Relaxed structures from a DFT study of the reaction Ru(C6H6)(chd)* → Ru(chd)* + C6H6* on Ru(0001) precovered with 10.1 H per nm²

They can include metastable forms and reference structures, such as a clean host or a free molecule. Learned potentials proposed many of the starting structures, and made any amorphous part.

A slab (H16Ru100), relaxed in rev-vdW-DF2 with the first 50 atoms held:
116
Lattice="13.5531 0 0 -6.7765 11.7373 0 0 0 27.5" pbc="T T F"
Ru 0 1.565 6
Ru 2.711 1.565 6
Ru 5.421 1.565 6
Ru 8.132 1.565 6
Ru 10.842 1.565 6
Ru -1.355 3.912 6
Ru 1.355 3.912 6
Ru 4.066 3.912 6
Ru 6.777 3.912 6
Ru 9.487 3.912 6
Ru -2.711 6.26 6
Ru 0 6.26 6
Ru 2.711 6.26 6
Ru 5.421 6.26 6
Ru 8.132 6.26 6
Ru -4.066 8.607 6
Ru -1.355 8.607 6
Ru 1.355 8.607 6
Ru 4.066 8.607 6
Ru 6.776 8.607 6
Ru -5.421 10.955 6
Ru -2.711 10.955 6
Ru 0 10.955 6
Ru 2.711 10.955 6
Ru 5.421 10.955 6
Ru 1.355 0.782 8.138
Ru 4.066 0.782 8.138
Ru 6.777 0.782 8.138
Ru 9.487 0.782 8.138
Ru 12.198 0.782 8.138
Ru 0 3.13 8.138
Ru 2.711 3.13 8.138
Ru 5.421 3.13 8.138
Ru 8.132 3.13 8.138
Ru 10.843 3.13 8.138
Ru -1.355 5.477 8.138
Ru 1.355 5.477 8.138
Ru 4.066 5.477 8.138
Ru 6.777 5.477 8.138
Ru 9.487 5.477 8.138
Ru -2.711 7.825 8.138
Ru 0 7.825 8.138
Ru 2.711 7.825 8.138
Ru 5.421 7.825 8.138
Ru 8.132 7.825 8.138
Ru -4.066 10.172 8.138
Ru -1.355 10.172 8.138
Ru 1.355 10.172 8.138
Ru 4.066 10.172 8.138
Ru 6.777 10.172 8.138
Ru -0.002 1.562 10.258
Ru 2.712 1.565 10.253
Ru 5.423 1.563 10.257
Ru 8.131 1.565 10.263
Ru 10.843 1.566 10.268
Ru -1.353 3.915 10.27
Ru 1.358 3.913 10.255
Ru 4.067 3.908 10.272
Ru 6.774 3.917 10.257
Ru 9.484 3.913 10.266
Ru -2.714 6.262 10.261
Ru -0.003 6.258 10.263
Ru 2.715 6.261 10.265
Ru 5.426 6.256 10.265
Ru 8.139 6.262 10.259
Ru -4.066 8.602 10.261
Ru -1.356 8.608 10.259
Ru 1.357 8.606 10.27
Ru 4.069 8.606 10.267
Ru 6.781 8.604 10.259
Ru -5.415 10.955 10.268
Ru -2.713 10.951 10.261
Ru -0.002 10.957 10.271
Ru 2.714 10.953 10.271
Ru 5.424 10.953 10.267
Ru 8.118 3.144 12.34
Ru -1.393 5.498 12.348
Ru 6.812 5.48 12.342
Ru 9.495 5.483 12.323
Ru -2.718 7.822 12.321
Ru 8.139 7.821 12.323
Ru -4.064 10.13 12.347
Ru 1.356 0.791 12.363
Ru 4.067 0.782 12.386
Ru 6.781 0.804 12.364
Ru 9.472 0.795 12.392
Ru 12.212 0.789 12.389
Ru 0.006 3.125 12.365
Ru 2.684 3.117 12.362
Ru 5.465 3.126 12.367
Ru 10.828 3.166 12.367
Ru 1.339 5.467 12.389
Ru 4.089 5.484 12.394
Ru -0.032 7.82 12.362
Ru 2.713 7.83 12.391
Ru 5.455 7.821 12.362
Ru -1.373 10.145 12.362
Ru 6.803 10.141 12.365
Ru 1.353 10.168 12.393
Ru 4.07 10.171 12.393
H 0.026 0.002 13.413
H 5.39 0.011 13.41
H 8.125 0.018 13.431
H 10.846 0.01 13.418
H 4.064 2.33 13.405
H -1.342 2.365 13.416
H 9.467 2.395 13.423
H -0.009 4.697 13.414
H 2.697 4.684 13.41
H 5.465 4.692 13.421
H 1.331 7.022 13.412
H 4.088 7.027 13.424
H -0.046 9.366 13.43
H 2.708 9.391 13.439
H 5.473 9.366 13.43
H -4.061 11.736 13.405
